Relaxed point defects in Mg10Sb2Te7 (C2)

Each is one defect in a periodic cell, named by the atoms that it adds and removes. Nearby atoms may have rearranged, and its site needn't be the most stable one. Unless it was free, the lattice is the bulk crystal's, which may come from another functional.

Mg in place of one Te atom (Mg41Sb8Te27, charge -2), relaxed in r2SCAN+rVV10:
76
Lattice="-4.3564 9.7671 -8.721 -4.3564 -9.7671 -8.721 -14.5008 0 -0.0092" pbc="T T T"
Sb -18.637 0.053 -15.937
Mg -9.42 1.964 -15.62
Mg -16.595 -1.628 -15.242
Sb -21.678 3.198 -14.552
Te -14.435 -0.001 -14.546
Mg -12.246 -1.577 -13.892
Mg -19.468 1.629 -13.783
Te -9.991 0.023 -13.452
Te -17.348 -3.29 -13.084
Te -17.383 3.343 -13.056
Mg -7.877 -1.576 -12.511
Mg -8.015 4.828 -12.502
Mg -15.117 -4.833 -12.414
Mg -15.259 1.632 -12.44
Te -12.967 -3.182 -11.679
Sb -13.004 3.182 -11.672
Te -20.229 -0.029 -11.642
Te -5.923 6.425 -11.607
Mg -10.775 1.594 -11.272
Mg -10.823 -4.824 -10.942
Mg -18.085 -1.672 -10.899
Mg -18.156 4.932 -10.897
Te -8.721 -3.109 -10.291
Sb -15.972 0.027 -10.206
Te -8.681 3.181 -10.164
Te -15.893 6.412 -10.19
Te -15.742 -6.34 -10.102
Mg -6.562 -4.793 -9.592
Mg -13.82 1.617 -9.563
Mg -6.524 -8.402 -9.526
Mg -13.957 -1.754 -9.508
Mg -13.676 4.886 -9.547
Mg -6.86 8.057 -9.468
Mg -13.603 -8.148 -9.407
Mg -6.395 1.539 -9.441
Te -11.601 -6.321 -8.724
Te -18.855 -3.269 -8.73
Te -11.609 -0.007 -8.724
Te -4.358 3.311 -8.718
Te -11.605 6.522 -8.73
Mg -18.846 9.284 -8.733
Mg -16.672 -8.406 -7.952
Mg -9.594 -8.148 -8.05
Mg -16.82 1.539 -8.009
Mg -16.352 8.06 -7.955
Mg -16.651 -4.802 -7.868
Mg -9.257 -1.752 -7.942
Mg -9.396 1.614 -7.887
Mg -9.542 4.882 -7.911
Te -7.453 -6.347 -7.353
Te -14.534 3.177 -7.286
Te -14.498 -3.118 -7.158
Sb -7.242 0.027 -7.239
Te -7.331 6.407 -7.242
Mg -5.127 -1.673 -6.557
Mg -12.388 -4.826 -6.508
Mg -5.059 4.932 -6.549
Mg -12.446 1.58 -6.18
Te -10.245 -3.181 -5.769
Te -2.987 -0.032 -5.809
Sb -10.224 3.18 -5.785
Te -17.292 6.42 -5.833
Mg -8.088 -4.836 -5.043
Mg -7.963 1.636 -5.014
Mg -15.187 4.836 -4.96
Mg -15.338 -1.583 -4.943
Te -5.858 -3.296 -4.372
Te -5.837 3.34 -4.391
Te -13.221 0.008 -3.994
Mg -3.74 1.636 -3.676
Mg -10.963 -1.586 -3.549
Te -8.774 -0.005 -2.907
Sb -1.539 3.219 -2.912
Mg -6.604 -1.628 -2.22
Mg -13.791 1.985 -1.841
Sb -4.56 0.052 -1.517

Mg in place of one Te atom (Mg41Sb8Te27, charge -4), relaxed in r2SCAN+rVV10:
76
Lattice="-4.3564 9.7671 -8.721 -4.3564 -9.7671 -8.721 -14.5008 0 -0.0092" pbc="T T T"
Sb -18.711 0.115 -15.946
Mg -16.66 -1.536 -15.257
Mg -9.512 1.539 -15.34
Te -14.434 0.022 -14.556
Sb -7.301 3.18 -14.572
Mg -12.249 -1.58 -13.923
Mg -19.553 1.705 -13.825
Te -17.341 -3.239 -13.094
Te -17.383 3.35 -13.062
Te -10.086 -0.088 -13.03
Mg -8.082 4.823 -12.575
Mg -7.857 -1.645 -12.423
Mg -15.244 1.651 -12.446
Mg -15.148 -4.821 -12.349
Te -12.948 -3.195 -11.702
Te -20.231 -0.002 -11.645
Sb -13.031 3.246 -11.633
Mg -10.832 1.658 -11.084
Mg -10.808 -4.842 -10.937
Mg -18.092 -1.655 -10.899
Mg -18.131 4.982 -10.913
Te -15.898 -6.436 -10.234
Te -8.644 -3.234 -10.211
Sb -15.964 0.045 -10.202
Te -15.929 6.517 -10.155
Te -8.67 3.248 -10.133
Mg -6.697 8.114 -9.759
Mg -13.942 -1.753 -9.552
Mg -6.474 -4.943 -9.504
Mg -13.849 1.668 -9.539
Mg -13.725 4.973 -9.543
Mg -6.288 -8.515 -9.374
Mg -13.751 -8.078 -9.414
Mg -6.398 1.562 -9.446
Te -11.604 -6.366 -8.746
Te -4.364 -3.228 -8.708
Te -11.608 0.031 -8.703
Te -18.858 3.346 -8.741
Te -11.618 6.565 -8.706
Mg -4.444 9.139 -8.485
Mg -16.966 -8.516 -7.955
Mg -9.485 -8.091 -8.036
Mg -16.741 -4.942 -7.98
Mg -16.825 1.563 -8.001
Mg -9.242 -1.762 -7.948
Mg -9.376 1.667 -7.868
Mg -9.485 4.986 -7.895
Mg -16.453 8.09 -7.814
Te -7.267 6.534 -7.364
Te -14.549 -3.251 -7.312
Te -14.563 3.257 -7.295
Te -7.386 -6.358 -7.198
Sb -7.249 0.046 -7.24
Mg -12.391 -4.852 -6.551
Mg -5.069 5.005 -6.567
Mg -5.129 -1.652 -6.531
Mg -12.389 1.706 -6.323
Te -10.267 -3.185 -5.785
Te -2.994 0 -5.802
Sb -10.17 3.271 -5.79
Te -17.254 6.334 -5.716
Mg -15.349 -1.663 -5.131
Mg -8.093 -4.787 -5.033
Mg -7.951 1.663 -4.994
Mg -15.161 4.787 -4.799
Te -13.156 -0.097 -4.432
Te -5.795 3.359 -4.417
Te -5.893 -3.214 -4.317
Mg -10.966 -1.57 -3.581
Mg -3.633 1.72 -3.606
Te -1.554 -3.421 -3.072
Te -8.798 0.032 -2.896
Sb -15.847 3.09 -2.811
Mg -6.584 -1.516 -2.144
Mg -13.757 1.257 -1.969
Sb -4.498 0.113 -1.507

Mg in place of one Te atom (Mg41Sb8Te27, charge +3, atomic moments summing to 0.2 μB), relaxed in r2SCAN+rVV10:
76
Lattice="-4.3564 9.7671 -8.721 -4.3564 -9.7671 -8.721 -14.5008 0 -0.0092" pbc="T T T"
Sb -18.83 -0.012 -15.736
Mg -16.713 -1.863 -15.403
Mg -9.552 1.587 -15.121
Te -14.659 -0.124 -14.561
Mg -12.428 -1.657 -13.816
Mg -19.744 1.775 -13.65
Te -17.364 -3.364 -13.112
Te -10.149 -0.178 -13.09
Te -17.454 3.243 -13.057
Mg -17.673 -0.701 -12.462
Mg -15.157 -4.939 -12.424
Mg -15.255 1.647 -12.448
Mg -7.977 4.893 -12.416
Mg -7.899 -1.669 -12.343
Te -13.016 -3.349 -11.663
Sb -13.053 3.147 -11.66
Te -20.294 6.432 -11.699
Sb -20.148 -6.475 -11.559
Te -5.726 -0.077 -11.458
Mg -10.843 1.584 -11.087
Mg -10.847 -4.968 -10.927
Mg -18.061 4.937 -10.945
Te -8.736 -3.253 -10.191
Te -8.689 3.204 -10.151
Te -15.936 6.553 -10.176
Te -15.838 -6.62 -10.113
Sb -16.141 -0.069 -10.144
Mg -6.59 -8.223 -9.604
Mg -13.996 -1.836 -9.579
Mg -13.873 1.558 -9.567
Mg -13.803 4.874 -9.594
Mg -6.748 7.957 -9.603
Mg -6.666 -4.914 -9.505
Mg -6.393 1.738 -9.415
Mg -13.588 -8.337 -9.334
Te -11.609 -6.499 -8.731
Mg -18.837 -1.091 -8.727
Te -11.601 -0.067 -8.728
Te -18.854 3.438 -8.731
Te -11.605 6.306 -8.73
Te -4.358 9.701 -8.722
Mg -9.65 -8.358 -8.13
Mg -16.808 1.743 -8.043
Mg -16.63 -8.214 -7.853
Mg -16.597 -4.883 -7.949
Mg -9.211 -1.836 -7.873
Mg -9.322 1.549 -7.895
Mg -9.407 4.875 -7.865
Mg -16.469 7.963 -7.859
Te -7.401 -6.653 -7.338
Te -14.487 -3.26 -7.266
Sb -7.052 -0.088 -7.312
Te -14.513 3.199 -7.305
Te -7.278 6.556 -7.277
Mg -12.367 -4.967 -6.537
Mg -5.151 4.937 -6.514
Mg -12.358 1.575 -6.374
Te -17.475 -0.074 -6.001
Sb -3.069 -6.481 -5.89
Te -10.199 -3.348 -5.794
Sb -10.149 3.137 -5.803
Te -2.919 6.433 -5.76
Mg -15.305 -1.672 -5.117
Mg -8.045 -4.928 -5.041
Mg -5.518 -0.676 -4.978
Mg -7.949 1.636 -5.016
Mg -15.24 4.888 -5.044
Te -5.845 -3.343 -4.353
Te -13.067 -0.172 -4.363
Te -5.753 3.237 -4.401
Mg -3.456 1.777 -3.81
Mg -10.791 -1.658 -3.64
Te -8.574 -0.112 -2.891
Mg -13.664 1.591 -2.332
Mg -6.517 -1.856 -2.062
Sb -4.387 -0.015 -1.727

Mg in place of one Te atom (Mg41Sb8Te27, charge +1, atomic moments summing to 0.3 μB), relaxed in r2SCAN+rVV10:
76
Lattice="-4.3564 9.7671 -8.721 -4.3564 -9.7671 -8.721 -14.5008 0 -0.0092" pbc="T T T"
Sb -18.871 0.051 -15.912
Mg -16.732 -1.616 -15.207
Mg -9.431 1.753 -15.089
Te -14.514 -0.042 -14.568
Mg -12.347 -1.624 -13.838
Mg -19.628 1.756 -13.795
Te -10.117 -0.067 -13.11
Te -17.442 3.273 -13.054
Te -17.399 -3.283 -13.018
Mg -15.169 -4.841 -12.472
Mg -7.933 4.93 -12.474
Mg -7.918 -1.634 -12.439
Mg -15.343 1.541 -12.437
Te -12.982 -3.282 -11.655
Te -20.161 -0.155 -11.577
Sb -13.148 3.186 -11.624
Te -20.272 6.467 -11.636
Sb -20.256 -6.4 -11.549
Mg -10.884 1.695 -11.119
Mg -10.852 -4.933 -10.927
Mg -18.088 4.88 -10.898
Mg -17.865 -2.3 -10.362
Te -15.815 -6.572 -10.249
Te -8.634 -3.244 -10.169
Sb -16.065 -0.066 -10.209
Te -8.674 3.266 -10.201
Te -15.965 6.522 -10.171
Mg -6.588 -8.078 -9.527
Mg -13.98 -1.78 -9.536
Mg -13.94 1.563 -9.544
Mg -6.406 1.649 -9.504
Mg -13.743 4.941 -9.514
Mg -6.657 8.043 -9.52
Mg -13.596 -8.257 -9.417
Mg -6.094 -4.668 -9.318
Mg -6.4 -1.662 -9.332
Te -18.832 -9.707 -8.736
Te -11.58 -6.449 -8.718
Te -11.604 0.021 -8.738
Te -18.846 3.302 -8.721
Te -11.632 6.565 -8.694
Mg -16.755 -4.624 -8.266
Mg -9.527 -8.19 -8.012
Mg -16.577 -8.066 -7.963
Mg -16.847 1.484 -8.017
Mg -9.405 1.682 -7.96
Mg -9.43 -1.759 -7.891
Mg -9.458 5.015 -7.939
Mg -16.515 8.047 -7.931
Te -7.255 -6.444 -7.288
Te -14.48 -3.267 -7.272
Sb -7.274 0.018 -7.263
Te -14.584 3.203 -7.295
Te -7.21 6.53 -7.264
Mg -12.389 -4.934 -6.518
Mg -5.127 -1.76 -6.52
Mg -5.093 4.875 -6.54
Mg -12.367 1.694 -6.352
Sb -17.421 -6.312 -6.008
Te -10.205 -3.326 -5.772
Te -2.979 -0.111 -5.824
Sb -10.122 3.251 -5.848
Te -17.392 6.449 -5.834
Mg -15.279 -1.683 -5.119
Mg -8.038 -4.903 -4.97
Mg -7.951 1.684 -4.969
Mg -15.2 4.896 -5.027
Te -13.068 -0.119 -4.385
Te -5.754 3.278 -4.369
Te -5.838 -3.304 -4.327
Mg -3.59 1.653 -3.683
Mg -10.844 -1.645 -3.612
Te -8.656 -0.055 -2.921
Mg -13.714 1.712 -2.412
Mg -6.471 -1.611 -2.143
Sb -4.321 0.047 -1.476

Mg in place of one Te atom (Mg41Sb8Te27, charge -3, atomic moments summing to 0.2 μB), relaxed in r2SCAN+rVV10:
76
Lattice="-4.3564 9.7671 -8.721 -4.3564 -9.7671 -8.721 -14.5008 0 -0.0092" pbc="T T T"
Sb -18.686 0.083 -15.937
Mg -9.464 1.71 -15.492
Mg -16.627 -1.575 -15.267
Te -14.434 0.009 -14.557
Sb -21.751 3.19 -14.562
Mg -12.252 -1.576 -13.884
Mg -19.52 1.671 -13.802
Te -10.045 -0.025 -13.223
Te -17.352 -3.259 -13.109
Te -17.386 3.339 -13.055
Mg -8.017 4.84 -12.529
Mg -15.138 -4.821 -12.409
Mg -7.882 -1.611 -12.448
Mg -15.25 1.637 -12.448
Te -12.965 -3.194 -11.684
Sb -13.017 3.212 -11.657
Te -5.905 6.408 -11.662
Te -20.233 -0.021 -11.644
Mg -10.807 1.622 -11.158
Mg -10.824 -4.839 -10.929
Mg -18.092 -1.667 -10.909
Mg -18.14 4.947 -10.901
Te -15.792 -6.357 -10.166
Te -8.692 -3.175 -10.238
Sb -15.971 0.029 -10.21
Te -15.915 6.465 -10.171
Te -8.668 3.216 -10.147
Mg -13.84 1.639 -9.564
Mg -13.703 4.931 -9.556
Mg -6.394 -8.436 -9.499
Mg -6.517 -4.861 -9.545
Mg -13.962 -1.764 -9.521
Mg -6.777 8.088 -9.543
Mg -13.671 -8.118 -9.405
Mg -6.394 1.542 -9.443
Te -11.599 -6.352 -8.723
Te -4.354 -3.245 -8.718
Te -11.607 0.009 -8.725
Te -4.358 3.32 -8.721
Te -11.609 6.546 -8.729
Mg -18.848 9.296 -8.734
Mg -16.805 -8.433 -7.968
Mg -9.525 -8.119 -8.043
Mg -16.823 1.541 -8.008
Mg -16.692 -4.861 -7.907
Mg -9.247 -1.762 -7.929
Mg -9.376 1.638 -7.885
Mg -9.512 4.932 -7.912
Mg -16.429 8.09 -7.899
Te -7.404 -6.362 -7.278
Te -14.55 3.219 -7.309
Te -7.305 6.464 -7.275
Te -14.518 -3.18 -7.21
Sb -7.241 0.032 -7.234
Mg -12.383 -4.842 -6.52
Mg -5.124 -1.668 -6.543
Mg -5.076 4.947 -6.55
Mg -12.409 1.633 -6.299
Te -10.247 -3.191 -5.765
Te -2.986 -0.023 -5.807
Sb -10.2 3.222 -5.801
Te -17.308 6.404 -5.789
Mg -8.073 -4.821 -5.041
Mg -15.329 -1.61 -5.009
Mg -7.967 1.644 -5.004
Mg -15.193 4.841 -4.927
Te -5.828 3.338 -4.391
Te -5.863 -3.26 -4.341
Te -13.168 -0.018 -4.238
Mg -3.69 1.672 -3.651
Mg -10.967 -1.576 -3.565
Te -8.784 0.012 -2.898
Sb -1.464 3.197 -2.892
Mg -6.584 -1.568 -2.189
Mg -13.74 1.723 -1.965
Sb -4.516 0.081 -1.51

Mg in place of one Sb atom (Mg41Sb7Te28, charge +1), relaxed in r2SCAN+rVV10:
76
Lattice="-4.3564 9.7671 -8.721 -4.3564 -9.7671 -8.721 -14.5008 0 -0.0092" pbc="T T T"
Sb -18.957 0.062 -16.101
Mg -16.723 -1.506 -15.306
Te -14.513 0.024 -14.525
Mg -12.323 -1.558 -13.839
Mg -19.177 1.374 -13.743
Te -10.022 0.137 -13.281
Te -17.447 -3.154 -13.127
Te -17.427 3.326 -13.093
Mg -15.215 -4.73 -12.49
Mg -7.928 1.867 -12.484
Mg -7.992 4.795 -12.486
Mg -8.077 -1.699 -12.424
Mg -15.255 1.676 -12.41
Te -13.009 -3.203 -11.664
Te -5.846 6.381 -11.699
Te -5.914 0.036 -11.607
Sb -13.074 3.286 -11.617
Mg -10.967 1.601 -11.068
Mg -10.896 -4.918 -10.95
Mg -18.056 -1.641 -10.871
Mg -18.139 4.878 -10.899
Te -15.832 -6.59 -10.412
Te -8.78 -3.239 -10.241
Sb -16.006 0.067 -10.19
Te -15.983 6.494 -10.217
Te -8.744 3.198 -10.027
Mg -6.527 -4.774 -9.587
Mg -6.636 8.005 -9.558
Mg -13.61 -8.174 -9.524
Mg -6.464 -8.142 -9.459
Mg -14.046 -1.79 -9.496
Mg -13.887 1.683 -9.53
Mg -13.735 5.006 -9.504
Mg -6.409 1.576 -9.238
Te -11.545 -6.475 -8.729
Te -4.406 -3.189 -8.721
Te -11.67 -0.007 -8.725
Te -4.361 3.328 -8.692
Te -11.595 6.585 -8.686
Mg -16.859 -5.029 -8.231
Mg -9.448 -8.176 -7.979
Mg -16.745 -8.007 -8.022
Mg -16.833 1.556 -7.966
Mg -16.623 8.013 -7.995
Mg -9.315 -1.797 -7.946
Mg -9.428 1.589 -7.799
Mg -9.514 5.017 -7.734
Te -7.118 -6.414 -7.272
Te -14.677 -3.445 -7.334
Te -14.58 3.283 -7.287
Sb -7.304 -0.045 -7.198
Te -7.22 6.548 -7.242
Mg -12.409 -4.908 -6.608
Mg -5.113 -1.612 -6.504
Mg -5.129 4.863 -6.491
Mg -4.373 -6.682 -6.391
Mg -12.417 1.718 -6.343
Te -10.224 -3.338 -5.833
Te -2.941 -0.042 -5.787
Te -2.927 6.466 -5.821
Sb -10.165 3.21 -5.722
Mg -15.336 -1.752 -5.184
Mg -8.019 -4.853 -5.029
Mg -7.949 1.584 -4.96
Mg -15.251 4.927 -4.98
Te -13.077 -0.233 -4.512
Te -5.785 -3.304 -4.367
Te -5.801 3.248 -4.355
Mg -10.828 -1.671 -3.654
Mg -3.614 1.649 -3.654
Te -8.636 -0.136 -2.882
Sb -15.901 3.235 -2.91
Mg -13.715 1.562 -2.505
Mg -6.388 -1.632 -2.143
Sb -4.286 0.053 -1.431
Te -14.422 -0.07 -0.196

Mg in place of one Sb atom (Mg41Sb7Te28, charge +3), relaxed in r2SCAN+rVV10:
76
Lattice="-4.3564 9.7671 -8.721 -4.3564 -9.7671 -8.721 -14.5008 0 -0.0092" pbc="T T T"
Mg -17.485 -1.109 -15.564
Mg -9.524 1.705 -15.118
Te -14.826 -0.145 -14.655
Mg -12.394 -1.464 -13.801
Te -17.483 -3.127 -13.274
Mg -19.783 2.034 -13.189
Te -10.185 -0.054 -13.091
Te -17.397 3.315 -13.102
Mg -7.892 4.977 -12.455
Mg -15.303 1.6 -12.44
Mg -15.422 -5.037 -12.256
Mg -8.028 -1.676 -12.334
Te -13.252 -3.274 -11.777
Sb -20.271 -6.45 -11.663
Sb -13.117 3.265 -11.705
Te -5.842 -0.094 -11.586
Mg -10.921 1.721 -11.102
Mg -10.997 -4.877 -10.935
Mg -18.091 -1.611 -10.895
Mg -18.069 4.924 -10.91
Te -8.641 3.197 -10.263
Te -8.858 -3.239 -10.188
Sb -16.027 0.079 -10.204
Te -15.933 6.605 -10.24
Te -15.934 -6.617 -10.015
Mg -6.597 -8.049 -9.587
Mg -6.561 -4.741 -9.565
Mg -14.032 -1.711 -9.555
Mg -13.901 1.683 -9.584
Mg -13.761 4.984 -9.588
Mg -13.633 -8.23 -9.517
Mg -6.682 8.064 -9.534
Mg -6.393 1.498 -9.336
Te -18.809 -9.722 -8.696
Te -11.675 -6.486 -8.704
Te -4.399 -3.194 -8.736
Te -11.653 0.097 -8.716
Te -4.433 3.385 -8.739
Te -11.741 6.76 -8.697
Mg -9.499 4.974 -8.317
Mg -9.572 -8.224 -8.057
Mg -16.889 1.614 -8.025
Mg -16.653 7.991 -8.019
Mg -16.748 -4.751 -7.921
Mg -9.333 -1.716 -7.924
Mg -9.4 1.684 -7.924
Mg -16.336 -8.344 -7.659
Te -14.621 3.328 -7.37
Te -7.35 -6.518 -7.317
Te -14.519 -3.208 -7.286
Te -7.445 6.594 -7.259
Sb -7.346 0.065 -7.145
Mg -12.407 -4.85 -6.562
Mg -5.129 -1.573 -6.551
Mg -5.231 4.93 -6.553
Mg -12.435 1.83 -6.395
Mg -10.6 6.607 -5.989
Sb -2.939 -6.524 -5.863
Sb -10.22 3.526 -5.926
Te -10.2 -3.309 -5.835
Te -2.959 0.014 -5.837
Te -2.981 6.529 -5.841
Mg -15.279 -1.56 -5.138
Mg -15.317 4.912 -5.1
Mg -7.989 -4.822 -5.045
Mg -8.002 1.802 -5.008
Te -5.773 -3.272 -4.379
Te -13.036 -0.014 -4.423
Te -5.825 3.368 -4.358
Mg -10.847 -1.6 -3.735
Mg -3.639 1.718 -3.747
Te -8.689 -0.017 -2.951
Te -15.879 -3.233 -2.938
Mg -13.758 1.667 -2.358
Mg -6.435 -1.543 -2.277
Sb -4.324 0.08 -1.518

Mg in place of one Sb atom (Mg41Sb7Te28, charge +5), relaxed in r2SCAN+rVV10:
76
Lattice="-4.3564 9.7671 -8.721 -4.3564 -9.7671 -8.721 -14.5008 0 -0.0092" pbc="T T T"
Mg -16.622 1.744 -15.363
Mg -16.196 -2.138 -15.206
Mg -9.609 1.647 -15.042
Te -14.587 0.061 -14.682
Mg -12.291 -1.772 -13.707
Mg -20.013 2.179 -13.245
Te -17.414 3.231 -13.238
Te -17.615 -3.134 -13.145
Te -10.247 -0.077 -13.01
Mg -15.496 -4.772 -12.527
Mg -8.024 -1.604 -12.331
Mg -15.178 1.606 -12.304
Mg -8.033 4.947 -12.271
Te -20.325 -0.004 -11.709
Te -13.159 -3.412 -11.612
Sb -13.057 3.257 -11.618
Te -20.214 6.353 -11.613
Mg -10.754 -4.749 -11.009
Mg -10.847 1.718 -10.982
Mg -18.11 -1.502 -10.877
Mg -18.038 4.813 -10.818
Te -15.927 -6.43 -10.169
Te -8.705 -3.221 -10.172
Sb -15.921 0.008 -10.193
Te -15.926 6.476 -10.175
Te -8.622 3.212 -10.042
Mg -6.546 -8.142 -9.62
Mg -6.46 -4.775 -9.557
Mg -13.899 -1.732 -9.491
Mg -13.805 1.631 -9.509
Mg -13.726 4.897 -9.456
Mg -6.776 7.879 -9.541
Mg -6.377 1.506 -9.398
Te -11.747 -6.469 -8.788
Te -4.388 -3.132 -8.779
Te -11.46 6.371 -8.796
Te -18.795 -9.724 -8.705
Te -11.583 0.022 -8.65
Te -4.328 3.259 -8.667
Mg -9.443 -8.144 -8.278
Mg -17.427 7.424 -8.146
Mg -16.875 -7.853 -8.021
Mg -16.719 -4.581 -7.993
Mg -16.755 1.51 -7.982
Mg -9.329 -1.807 -7.895
Mg -9.313 1.568 -7.79
Mg -9.364 4.836 -7.747
Te -7.327 -6.509 -7.364
Sb -7.222 -0.132 -7.327
Te -14.491 3.211 -7.254
Te -14.505 -3.156 -7.215
Te -7.205 6.494 -7.181
Mg -12.331 -4.65 -6.603
Mg -5.054 -1.669 -6.506
Mg -5.239 4.653 -6.404
Mg -12.335 1.645 -6.268
Sb -3.118 -6.343 -5.916
Te -2.923 -0.051 -5.811
Te -10.122 -3.312 -5.724
Te -3.093 6.351 -5.683
Sb -10.04 3.105 -5.534
Mg -15.316 4.852 -5.104
Mg -7.942 -4.909 -5.011
Mg -15.314 -1.627 -5.015
Mg -7.859 1.125 -4.987
Te -5.806 -3.277 -4.348
Te -13.052 -0.165 -4.324
Te -5.986 3.094 -4.204
Mg -3.616 1.634 -3.745
Mg -10.817 -1.617 -3.608
Sb -15.967 3.285 -2.949
Te -8.736 -0.08 -2.59
Mg -9.002 2.689 -2.555
Mg -13.72 1.764 -2.526
Mg -6.446 -1.636 -2.181
Sb -4.275 -0.033 -1.568

Mg in place of one Sb atom (Mg41Sb7Te28, charge -1), relaxed in r2SCAN+rVV10:
76
Lattice="-4.3564 9.7671 -8.721 -4.3564 -9.7671 -8.721 -14.5008 0 -0.0092" pbc="T T T"
Sb -19.037 0.336 -15.819
Mg -16.857 -1.372 -15.333
Mg -8.779 0.81 -14.902
Te -7.299 -3.22 -14.518
Te -14.57 0.028 -14.481
Mg -12.504 -1.719 -13.807
Mg -20.471 2 -13.769
Te -17.449 -3.134 -13.182
Te -17.729 3.24 -13.097
Te -10.277 -0.33 -12.898
Mg -15.28 -4.785 -12.56
Mg -7.645 4.648 -12.486
Mg -15.455 1.723 -12.414
Mg -7.96 -1.75 -12.186
Sb -13.136 3.274 -11.691
Sb -20.229 -6.502 -11.626
Te -13.07 -3.359 -11.616
Te -5.918 0.057 -11.649
Te -20.237 6.478 -11.631
Mg -10.873 1.738 -11.149
Mg -18.169 -1.473 -11.021
Mg -10.86 -4.945 -10.861
Mg -18.063 4.88 -10.902
Te -15.762 -6.57 -10.438
Sb -15.984 0.051 -10.175
Te -15.922 6.526 -10.151
Te -8.671 -3.396 -10.058
Te -8.706 3.256 -10.113
Mg -13.858 1.669 -9.586
Mg -6.409 -8.164 -9.484
Mg -13.954 -1.741 -9.537
Mg -13.672 5.006 -9.545
Mg -6.708 8.005 -9.548
Mg -13.627 -8.21 -9.374
Mg -6.324 -4.832 -9.431
Mg -6.425 1.541 -9.374
Te -18.772 -3.08 -8.806
Te -11.608 0.027 -8.757
Te -4.37 3.326 -8.69
Te -11.619 6.673 -8.691
Te -11.517 -6.48 -8.628
Mg -16.626 -4.857 -8.245
Mg -16.85 -7.903 -8.041
Mg -16.817 1.569 -7.979
Mg -9.403 -8.164 -7.888
Mg -9.271 -1.788 -7.88
Mg -9.349 1.63 -7.899
Mg -9.527 4.987 -7.932
Mg -16.442 8.135 -7.93
Te -14.463 -3.296 -7.309
Te -14.536 3.279 -7.306
Te -7.272 6.517 -7.259
Sb -7.254 -0.01 -7.185
Te -6.793 -6.592 -7.113
Mg -5.062 -1.637 -6.512
Mg -5.112 4.901 -6.507
Mg -12.381 -4.958 -6.438
Mg -12.353 1.687 -6.405
Mg -3.86 -6.164 -6.344
Te -10.121 -3.381 -5.763
Te -2.905 -0.013 -5.764
Sb -10.146 3.247 -5.833
Mg -15.283 -1.711 -5.143
Mg -7.838 -4.844 -4.997
Mg -7.957 1.636 -4.981
Mg -15.259 4.964 -5.014
Te -12.994 -0.2 -4.494
Te -5.616 -3.314 -4.308
Te -5.787 3.292 -4.341
Mg -10.76 -1.68 -3.616
Mg -3.604 1.68 -3.639
Te -8.628 -0.054 -2.854
Mg -13.649 1.644 -2.543
Mg -6.39 -1.602 -2.19
Sb -4.309 0.116 -1.396
Te -14.426 -0.214 -0.331

Mg in place of one Sb atom (Mg41Sb7Te28, charge -3), loosely relaxed in r2SCAN+rVV10:
76
Lattice="-4.3564 9.7671 -8.721 -4.3564 -9.7671 -8.721 -14.5008 0 -0.0092" pbc="T T T"
Sb -18.88 -0.104 -16.15
Mg -16.753 -1.636 -15.266
Mg -9.194 2.579 -14.666
Te -14.506 -0.085 -14.593
Mg -12.31 -1.65 -13.802
Mg -19.176 1.221 -13.741
Mg -21.169 3.12 -13.501
Te -10.11 -0.04 -13.281
Te -17.368 -3.307 -13.076
Te -17.246 3.212 -13.147
Mg -7.958 -1.607 -12.468
Mg -15.102 1.612 -12.474
Mg -15.243 -4.986 -12.286
Sb -12.953 3.274 -11.671
Te -5.93 6.407 -11.679
Te -13.054 -3.306 -11.647
Te -20.173 -0.263 -11.569
Mg -10.642 1.786 -11.288
Mg -18.214 4.812 -11.068
Mg -10.886 -4.924 -10.962
Mg -18.001 -1.796 -10.786
Te -8.772 -3.223 -10.292
Te -16.028 6.439 -10.314
Sb -15.899 0.01 -10.25
Te -8.614 3.348 -10.153
Te -16.037 -6.444 -10.027
Mg -6.537 -4.768 -9.578
Mg -13.777 1.643 -9.61
Mg -6.422 1.58 -9.592
Mg -13.737 4.988 -9.593
Mg -13.87 -8.105 -9.471
Mg -13.902 -1.779 -9.468
Mg -6.559 8.006 -9.529
Mg -6.48 -8.149 -9.402
Te -11.664 -6.494 -8.788
Te -11.553 0.066 -8.801
Te -18.833 3.272 -8.799
Te -11.605 6.554 -8.728
Te -4.383 -3.298 -8.632
Mg -16.775 1.522 -8.066
Mg -16.61 7.984 -8.06
Mg -9.567 -8.187 -8.04
Mg -9.266 -1.718 -8.005
Mg -9.356 1.768 -7.966
Mg -9.454 4.974 -7.914
Sb -7.27 0.085 -7.363
Mg -16.858 -8.031 -7.344
Te -7.404 -6.416 -7.349
Te -14.599 -3.322 -7.298
Te -14.534 3.252 -7.348
Te -7.206 6.498 -7.254
Mg -17.096 -5.027 -7.189
Mg -12.436 -4.903 -6.621
Mg -5.156 -1.544 -6.629
Mg -5.1 4.808 -6.572
Mg -12.331 1.677 -6.407
Te -10.26 -3.26 -5.903
Te -17.401 6.409 -5.874
Te -2.926 -0.036 -5.847
Sb -10.168 3.28 -5.791
Mg -8.054 -4.79 -5.078
Mg -15.31 -1.745 -5.116
Mg -7.98 1.615 -5.085
Mg -15.219 4.878 -4.979
Te -6.131 -2.905 -4.384
Te -13.102 -0.106 -4.443
Te -5.792 3.229 -4.388
Mg -3.992 -4.615 -4.315
Mg -10.882 -1.634 -3.693
Mg -3.619 1.598 -3.665
Te -8.797 0.053 -2.916
Sb -15.936 3.203 -2.9
Mg -13.666 1.641 -2.319
Mg -6.582 -1.428 -2.059
Sb -4.286 0.013 -1.436
Te -14.45 -0.114 -0.173
